Relaxed structures: amorphous Sn47In44W9 oxide

A learned potential made each cell by melting and quenching, and DFT then relaxed it at 0 K.

A cell of the glass, with its volume free (In16O67Sn17W3), relaxed in r2SCAN+rVV10:
103
Lattice="11.1212 0 0 0 11.1212 0 0 0 11.1212" pbc="T T T"
In 1.567 8.402 0.066
Sn 9.22 10.06 0.131
O 6.27 6.201 0.305
O 0.321 10.041 0.428
O 2.156 1.842 0.456
O 0.149 4.317 0.645
O 4.029 5.077 0.585
O 8.378 8.25 0.618
O 4.355 11.118 0.805
Sn 2.14 3.937 0.958
Sn 6.008 10.097 1.042
O 8.715 2.29 1.237
O 8.736 5.752 1.23
O 3.269 7.773 1.294
O 6.116 3.6 1.408
In 10.775 6.114 1.778
Sn 3.329 1.156 2.045
O 3.725 3.218 2.132
O 9.329 10.412 2.095
In 8.098 4.052 2.17
O 1.745 5.593 2.243
O 1.062 8.183 2.292
O 6.06 8.52 2.311
Sn 7.726 7.32 2.379
O 6.69 0.257 2.616
In 0.236 10.221 2.58
O 1.467 2.785 2.812
W 5.043 4.498 2.784
O 2.155 10.819 2.778
Sn 8.56 1.001 2.867
O 6.643 5.569 2.979
O 9.679 7.377 3.042
W 2.41 7.184 3.094
O 10.152 4.33 3.202
O 3.966 5.9 3.302
O 10.599 1.294 3.382
O 7.85 2.736 3.77
O 4.137 1.021 3.863
W 0.212 3.248 3.988
O 3.556 8.341 3.968
O 5.322 3.62 4.251
O 7.513 7.768 4.407
In 6.07 0.56 4.599
O 1.369 6.942 4.574
O 10.939 9.737 4.557
In 5.566 8.267 4.69
In 3.028 10.499 4.689
O 8.451 0.267 4.797
In 9.49 8.254 4.935
O 1.093 4.405 5.063
Sn 10.45 0.388 5.354
O 5.056 10.103 5.379
O 10.514 2.492 5.483
O 1.439 0.773 5.621
In 7.225 3.348 5.642
O 9.998 6.584 6.236
O 6.259 1.692 6.35
O 6.537 5.16 6.391
Sn 0.953 6.019 6.375
O 2.243 9.589 6.438
O 5.383 7.551 6.744
O 9.174 9.311 6.713
O 2.914 6.567 6.862
O 8.769 3.742 6.972
O 3.91 3.916 6.979
Sn 4.734 5.656 7.172
O 10.3 0.698 7.341
In 8.321 5.686 7.346
Sn 2.012 0.209 7.477
In 10.593 2.835 7.559
O 3.773 1.127 7.849
O 0.646 4.641 7.806
O 0.8 7.495 7.845
Sn 2.625 8.316 7.96
O 6.588 10.499 8.039
In 9.985 8.013 8.114
In 8.638 10.881 8.093
Sn 5.732 1.251 8.226
Sn 5.925 8.665 8.427
O 4.146 9.449 8.381
O 1.305 1.84 8.532
O 7.532 7.406 8.522
In 3.031 3.111 8.604
O 7.676 1.595 8.81
O 9.621 6.071 9.075
O 1.538 10.185 9.07
O 5.037 5.772 9.189
O 9.407 9.44 9.409
O 5.004 2.72 9.552
O 10.235 3.313 9.55
Sn 0.188 5.065 9.827
O 2.824 7.468 9.815
O 2.108 4.321 10.048
O 7.629 4.149 10.175
In 0.866 0.687 10.353
O 9.894 0.752 10.384
Sn 8.669 2.395 10.362
In 8.083 6.574 10.458
O 5.621 8.668 10.519
Sn 5.686 4.31 10.625
O 0.193 6.851 10.934
Sn 4.46 7.028 10.966
O 7.41 10.916 11.046

A cell of the glass, with its volume free (In16O67Sn17W3), relaxed in r2SCAN+rVV10:
103
Lattice="11.0171 0 0 0 11.0171 0 0 0 11.0171" pbc="T T T"
O 1.045 9.123 0
O 1.657 4.14 0.322
O 4.294 3.582 0.36
O 7.635 7.987 0.644
Sn 10.385 10.206 0.554
In 8.364 1.826 0.673
O 6.628 2.806 0.759
O 8.983 5.428 0.875
Sn 10.822 4.351 1.149
O 3.345 10.108 1.109
O 8.612 10.826 1.141
In 3.472 5.283 1.151
Sn 1.135 7.683 1.434
Sn 4.964 1.979 1.576
Sn 7.205 6.239 1.605
O 10.217 8.413 1.666
Sn 6.93 9.666 1.712
O 0.343 0.336 1.848
O 3.008 7.138 1.826
O 2.956 1.766 2.159
O 5.49 5.398 2.166
O 5.913 0.339 2.308
O 0.503 5.941 2.364
Sn 2.18 10.921 2.593
O 0.23 3.129 2.703
O 5.725 8.225 2.66
O 8.479 2.142 2.83
O 1.595 8.989 2.985
O 3.172 4.685 3.282
O 8.136 6.811 3.323
In 10.318 1.323 3.43
In 3.775 8.398 3.394
O 7.879 9.489 3.434
O 5.222 2.559 3.567
In 2.121 2.917 3.803
In 9.781 8.438 3.791
O 3.658 10.462 3.849
O 7.25 4.307 3.962
Sn 5.223 4.589 3.966
In 1.435 5.913 4.22
In 5.48 0.374 4.347
O 1.271 0.945 4.278
Sn 6.921 7.938 4.481
W 7.871 2.725 4.616
O 10.151 10.528 4.572
O 7.526 0.793 4.873
O 5.551 6.472 4.92
O 0.178 7.42 4.961
O 2.961 7.243 5.086
O 9.508 2.909 5.162
O 1.085 4.176 5.232
O 5.552 9.252 5.235
O 8.528 8.498 5.671
O 4.328 4.361 5.765
O 2.749 2.217 5.927
Sn 8.724 10.499 5.975
O 6.809 2.889 6.158
Sn 1.555 0.568 6.256
In 1.457 8.326 6.28
O 5.096 0.733 6.385
O 7.925 5.915 6.428
Sn 4.245 6.248 6.489
O 2.813 10.007 6.461
In 4.578 2.69 6.99
Sn 4.812 9.835 6.993
Sn 1.581 3.707 7.1
O 0.323 10.103 7.104
O 9.173 1.08 7.151
O 2.439 5.678 7.294
O 7.236 10.301 7.38
O 0.682 1.9 7.507
O 4.302 7.923 7.639
In 7.195 1.456 7.777
O 5.559 5.595 8.037
W 7.709 5.966 8.125
O 1.194 7.846 8.334
O 3.024 3.162 8.443
O 0.431 4.449 8.577
O 5.642 2.386 8.717
O 7.789 4.259 8.767
O 9.289 6.56 8.766
O 6.902 7.703 8.779
O 5.212 10.32 8.84
In 10.114 1.858 8.944
Sn 0.775 9.674 9.068
Sn 1.523 6.005 9.17
O 2.703 10.382 9.311
In 7.506 9.782 9.408
Sn 5.057 7.007 9.455
O 8.215 1.039 9.66
O 9.602 9.206 9.862
O 0.155 0.359 9.989
O 3.337 6.003 10.042
In 6.066 3.853 10.058
In 2.703 2.622 10.381
W 4.13 10.236 10.458
O 4.341 8.41 10.603
O 6.229 5.841 10.712
In 9.431 7.221 10.741
O 4.176 1.125 10.815
O 0.426 6.471 10.83
O 10.02 2.879 10.936
O 6.148 10.246 10.982

A cell of the glass, with its volume free (In16O67Sn17W3), relaxed in r2SCAN+rVV10:
103
Lattice="11.0022 0 0 0 11.0022 0 0 0 11.0022" pbc="T T T"
O 8.679 2.399 0.146
O 5.998 3.91 0.112
O 3.023 2.618 0.154
O 0.982 0.359 0.417
In 2.704 9.842 0.523
In 6.279 9.498 0.746
In 2.374 4.642 0.794
O 4.351 8.555 0.942
O 6.388 1.546 1.112
O 0.372 3.644 1.11
O 8.826 4.837 1.07
O 0.921 8.873 1.089
O 7.126 7.604 1.238
O 4.051 5.921 1.309
Sn 7.376 3.328 1.518
O 8.303 10.569 1.478
O 1.097 6.215 1.617
In 10.399 10.459 1.561
O 3.441 0.372 1.734
In 1.694 1.888 1.696
O 9.859 7.32 2.293
O 10.989 1.212 2.589
In 10.34 5.172 2.582
O 5.77 10.431 2.622
O 2.645 3.535 2.668
Sn 4.285 7.301 2.716
Sn 0.802 7.836 2.966
O 6.183 4.096 3.097
Sn 7.956 7.547 3.07
O 8.271 2.468 3.171
O 2.704 8.366 3.23
In 7.648 0.41 3.318
W 4.22 0.181 3.452
O 10.809 9.519 3.475
O 8.308 5.724 3.629
Sn 4.296 3.853 3.653
O 5.957 7.807 3.675
O 4.844 1.796 3.858
O 2.437 0.3 4.029
O 4.028 5.839 4.082
O 8.053 9.254 4.183
In 10.568 2.125 4.316
O 10.179 4.142 4.428
O 0.488 6.326 4.388
In 7.856 4.051 4.685
O 9.309 0.533 4.833
O 4.43 10.052 4.844
Sn 9.872 9.602 5.282
O 6.929 0.302 5.401
In 6.217 9.192 5.417
O 1.285 2.017 5.522
O 9.547 7.615 5.476
O 3.942 3.795 5.584
W 10.341 6.004 5.905
Sn 2.154 0.129 6.018
O 0.802 9.51 5.961
O 7.185 2.729 6.146
In 4.41 6 6.115
O 8.796 5.226 6.316
O 5.847 7.414 6.509
W 8.117 1.181 6.602
O 9.685 2.206 6.63
O 0.399 4.659 6.977
O 3.821 1.014 7.071
O 2.663 6.596 7.054
O 3.052 9.59 7.101
O 9.049 10.304 7.058
Sn 0.563 2.682 7.307
Sn 4.208 2.967 7.357
O 0.071 6.971 7.373
O 5.998 9.928 7.458
O 1.031 0.734 7.62
O 5.212 4.738 7.587
Sn 1.573 8.341 7.574
O 2.368 3.44 8.01
O 8.273 7.731 8.029
O 7.691 1.16 8.324
Sn 6.38 8.114 8.351
Sn 1.775 5.401 8.458
Sn 4.34 10.478 8.473
O 0.299 9.355 8.804
O 5.361 2.511 8.939
Sn 9.257 9.192 8.902
In 6.568 4.355 9.08
O 4.604 8.529 9.212
O 10.996 2.393 9.283
O 8.563 4.75 9.445
O 2.006 7.417 9.434
Sn 0.636 0.317 9.482
O 2.658 10.66 9.622
O 6.256 6.477 9.685
O 3.205 5.134 9.887
O 0.347 5.24 9.914
O 7.353 9.517 9.9
O 9.719 10.846 10.04
O 5.254 0.147 10.257
In 7.803 0.653 10.449
In 4.228 6.859 10.406
O 9.581 7.868 10.447
Sn 10.044 3.736 10.505
In 8.125 6.462 10.754
In 0.449 7.228 10.813
Sn 4.883 2.095 10.868

A cell of the glass, with its volume free (In14O65Sn16W4), relaxed in r2SCAN+rVV10:
99
Lattice="10.924 0 0 0 10.924 0 0 0 10.924" pbc="T T T"
In 9.22 4.609 0.099
O 6.507 9.35 0.079
O 9.154 8.579 0.201
Sn 10.781 1.71 0.358
O 2.031 6.414 0.546
O 7.684 6.005 0.627
O 4.652 1.458 0.712
O 6.22 3.821 0.733
O 3.945 8.76 0.662
W 3.929 10.603 0.938
O 8.998 2.619 1.024
W 10.752 9.096 1.039
In 6.874 1.93 1.091
O 2.302 0.1 1.41
O 8.018 0.104 1.373
Sn 3.815 6.897 1.426
In 7.341 7.945 1.394
O 3.365 4.018 1.568
O 10.196 4.795 1.946
O 10.899 7.64 2.023
O 5.646 7.004 2.171
O 0.372 2.026 2.264
In 6.648 5.119 2.345
In 1.037 5.811 2.309
O 10.73 10.303 2.346
O 4.594 10.42 2.647
O 6.365 1.127 3.006
Sn 9.665 3.105 2.973
O 2.765 6.874 3.11
O 7.702 3.42 3.194
O 8.156 8.731 3.154
In 1.406 0.488 3.37
Sn 7.896 10.708 3.355
O 1.571 4.2 3.509
O 3.337 1.593 3.596
Sn 3.464 3.643 3.569
O 5.15 4.606 3.749
O 2.098 9.425 3.897
O 9.027 1.258 4.056
O 7.703 5.811 4.15
W 4.97 0.739 4.306
O 0.868 6.55 4.709
W 2.209 7.887 4.818
O 10.292 3.461 4.865
O 6.543 10.525 4.917
In 6.834 4.048 5.021
In 8.407 7.49 5.003
O 5.44 2.277 5.056
O 0.457 0.722 5.185
In 1.089 4.606 5.502
O 3.795 7.539 5.539
O 3.059 3.795 5.623
O 4.11 0.049 5.748
Sn 9.712 1.803 5.892
O 9.125 9.356 5.851
O 6.702 7.966 6.146
O 1.387 8.502 6.324
O 8.323 3.275 6.619
In 0.204 10.235 6.629
O 5.853 4.657 6.744
O 9.231 6.452 6.772
Sn 7.28 9.794 6.767
In 5.206 6.708 6.911
O 8.118 0.77 6.993
Sn 4.182 3.65 7.351
O 0.27 4.189 7.388
O 10.708 1.432 7.611
O 5.39 1.87 7.557
O 3.505 5.54 7.704
O 2.862 2.152 7.837
Sn 9.259 4.737 7.771
O 2.152 10.513 7.84
Sn 3.994 0.348 7.855
O 5.56 9.977 7.866
Sn 7.237 2.164 8.182
In 9.598 7.705 8.476
O 10.714 9.409 8.459
Sn 1.056 2.694 8.618
O 8.061 9.232 8.633
O 6.223 6.874 8.761
O 0.962 7.016 8.834
O 3.44 7.956 8.857
Sn 1.687 8.888 8.87
O 7.781 3.92 9.058
O 4.802 3.572 9.377
O 9.498 5.86 9.402
Sn 2.628 6.074 9.48
In 5.285 8.621 9.519
O 2.146 4.137 9.686
O 7.322 1.168 9.901
O 10.399 3.118 9.852
O 3.977 10.632 9.893
In 6.185 5.164 9.991
Sn 8.199 10.335 10.339
O 1.739 1.763 10.398
O 4.401 6.078 10.616
O 10.166 10.867 10.674
Sn 3.496 3.013 10.822
O 1.256 9.084 10.892

A cell of the glass, with its volume free (In16O65Sn16W3), relaxed in r2SCAN+rVV10:
100
Lattice="10.9984 0 0 0 10.9984 0 0 0 10.9984" pbc="T T T"
O 7.378 2.716 0.094
O 2.745 3.2 0.306
In 9.047 7.826 0.448
Sn 2.986 6.081 0.492
O 0.709 1.613 0.682
O 10.272 9.474 0.771
O 7.125 8.5 1.028
O 1.757 9.928 0.957
O 6.747 10.956 1.034
O 10.164 3.936 1.166
O 5.098 3.961 1.247
In 3.575 10.77 1.293
O 8.064 5.706 1.573
O 4.288 1.626 1.831
In 6.409 1.873 1.82
O 10.653 7.251 1.902
W 3.265 3.314 2.015
O 4.57 6.651 1.966
O 2.508 5.049 2.096
O 4.781 9.407 2.246
In 6.171 5.266 2.429
Sn 0.468 9.078 2.406
In 10.77 2.162 2.503
W 6.777 9.671 2.491
In 9.966 5.521 2.712
O 1.877 2.581 2.935
O 0.104 0.009 3.013
O 6.977 3.285 3.203
O 8.435 9.617 3.172
O 6.381 0.204 3.436
O 9.053 1.526 3.5
Sn 4.122 7.944 3.493
O 2.151 8.625 3.476
O 4.123 3.665 3.834
O 10.619 3.936 3.768
O 6.285 8.235 3.811
O 2.909 0.389 3.974
O 10.521 8.91 4.31
O 6.318 5.654 4.452
Sn 9.671 10.808 4.479
O 9.17 6.528 4.63
O 3.701 6.379 4.741
Sn 7.601 2.22 4.799
In 2.827 2.168 4.931
Sn 7.363 7.16 5.169
O 4.147 9.196 5.189
Sn 2.164 10.066 5.198
O 5.719 1.55 5.414
O 0.787 5.911 5.414
Sn 4.782 4.781 5.477
O 8.074 0.352 5.62
Sn 10.705 4.179 5.735
Sn 10.69 7.531 5.692
In 5.945 10.408 5.677
O 0.231 0.007 5.824
O 8.837 3.345 5.895
O 0.962 2.651 5.965
O 1.376 8.545 6.247
O 7.366 8.83 6.326
O 6.263 3.818 6.428
In 2.74 7.03 6.444
O 3.659 3.318 6.47
O 2.592 0.436 6.809
O 7.476 6.358 7.036
Sn 5.46 2.107 7.334
O 4.449 5.843 7.284
Sn 0.77 1.19 7.444
O 10.095 4.913 7.492
O 5.213 0.105 7.565
In 8.012 4.413 7.615
O 9.992 7.717 7.561
O 3.551 8.469 7.851
O 9.786 1.125 8.011
O 1.928 5.913 7.994
Sn 7.994 7.969 8.111
O 7.239 2.569 8.355
In 2.923 4.104 8.357
In 3.419 10.422 8.548
O 1.333 2.754 8.688
In 0.084 6.174 8.847
O 4.434 2.688 8.949
Sn 4.421 7.084 8.955
O 6.151 8.026 9.08
O 1.223 10.876 9.062
O 7.345 0.252 9.173
W 8.602 1.505 9.307
O 9.526 3.284 9.599
O 7.156 5.05 9.598
O 8.512 8.951 9.698
O 4.141 5.28 9.946
In 5.66 3.739 10.204
O 9.498 6.224 10.184
In 6.421 9.764 10.293
O 4.415 10.516 10.364
O 1.268 5.394 10.52
O 3.308 7.743 10.532
In 0.616 3.373 10.58
O 9.449 0.781 10.729
Sn 0.311 10.876 10.84
Sn 8.594 4.499 10.941

A cell of the glass, with its volume free (In16O67Sn17W3), relaxed in r2SCAN+rVV10:
103
Lattice="11.0326 0 0 0 11.0326 0 0 0 11.0326" pbc="T T T"
O 0.909 3.858 0.114
O 8.71 4.692 0.052
Sn 4.661 5.723 0.082
O 2.458 1.71 0.231
O 5.042 10.144 0.174
O 9.072 2.258 0.376
O 9.855 9.345 0.368
In 0.722 10.192 0.384
Sn 7.278 3.232 0.542
Sn 7.868 6.431 0.458
O 1.474 8.022 0.666
O 6.032 1.559 0.934
W 2.405 3.446 1.009
O 7.409 8.421 0.997
O 4.267 7.498 1.14
O 6.335 5.008 1.241
In 3.806 0.465 1.361
O 3.098 5.31 1.442
O 0.14 0.736 1.676
W 2.16 6.942 1.885
O 9.213 6.864 1.933
In 5.641 8.827 1.971
O 2.24 10.307 2.007
O 3.808 2.487 2.129
Sn 9.531 1.694 2.228
Sn 9.105 8.936 2.217
O 8.274 10.969 2.231
O 0.761 6.043 2.424
O 7.6 2.696 2.615
O 1.714 3.506 2.657
Sn 6.53 0.903 2.872
O 5.032 10.582 2.895
O 10.916 9.134 3.206
In 9.949 5.442 3.346
O 9.997 3.369 3.355
O 2.644 7.79 3.36
Sn 0.897 10.927 3.365
O 5.643 7.879 3.885
O 10.102 0.741 4.075
O 5.389 2.185 4.087
Sn 3.387 2.941 4.081
In 6.757 3.994 4.097
O 7.899 5.708 4.142
O 8.363 8.766 4.052
O 2.197 1.208 4.2
O 4.77 4.66 4.251
O 7.134 0.482 4.735
In 3.931 8.705 4.783
O 10.586 6.636 4.913
O 1.839 9.747 4.974
Sn 7.25 7.374 5.107
In 9.801 2.465 5.337
Sn 0.362 8.36 5.281
O 2.475 4.237 5.372
Sn 8.548 10.332 5.433
O 7.756 3.051 5.725
O 4.288 10.433 5.913
O 10.665 4.277 5.973
O 3.372 7.083 5.965
Sn 2.502 0.442 6.064
In 5.798 1.569 6.074
Sn 4.351 5.302 6.086
O 7.018 9.147 6.149
O 10.339 9.788 6.065
O 3.685 2.05 6.182
O 0.612 1.84 6.459
O 6.05 6.413 6.51
O 9.002 0.848 6.657
O 8.672 7.238 6.679
Sn 1.369 3.742 7.016
Sn 10.17 5.937 7.011
O 5.576 3.668 7.133
O 0.703 7.408 7.116
In 5.592 9.735 7.507
O 3.223 4.995 7.736
O 1.588 10.85 7.701
O 6.431 0.598 7.814
In 7.698 3.235 7.847
Sn 10.539 0.65 7.909
In 2.601 7.066 7.965
O 8.612 5.079 8.187
In 7.297 6.748 8.26
O 4.027 8.678 8.268
O 0.363 4.959 8.393
O 9.6 2.467 8.468
O 2.126 2.74 8.576
O 9.732 9.83 8.636
In 4.231 3.249 8.682
O 7.017 8.837 8.907
O 4.191 1.163 9.118
Sn 2.228 0.884 9.361
O 6.591 2.899 9.67
O 0.249 0.734 9.793
In 10.234 3.753 9.932
O 3.266 6.688 9.934
O 8.803 7.381 9.93
W 8.587 9.31 9.872
In 6.046 0.744 9.967
O 6.268 6.357 10.073
In 3.815 8.693 10.325
O 2.39 10.148 10.269
O 7.845 10.844 10.369
O 3.949 3.885 10.693
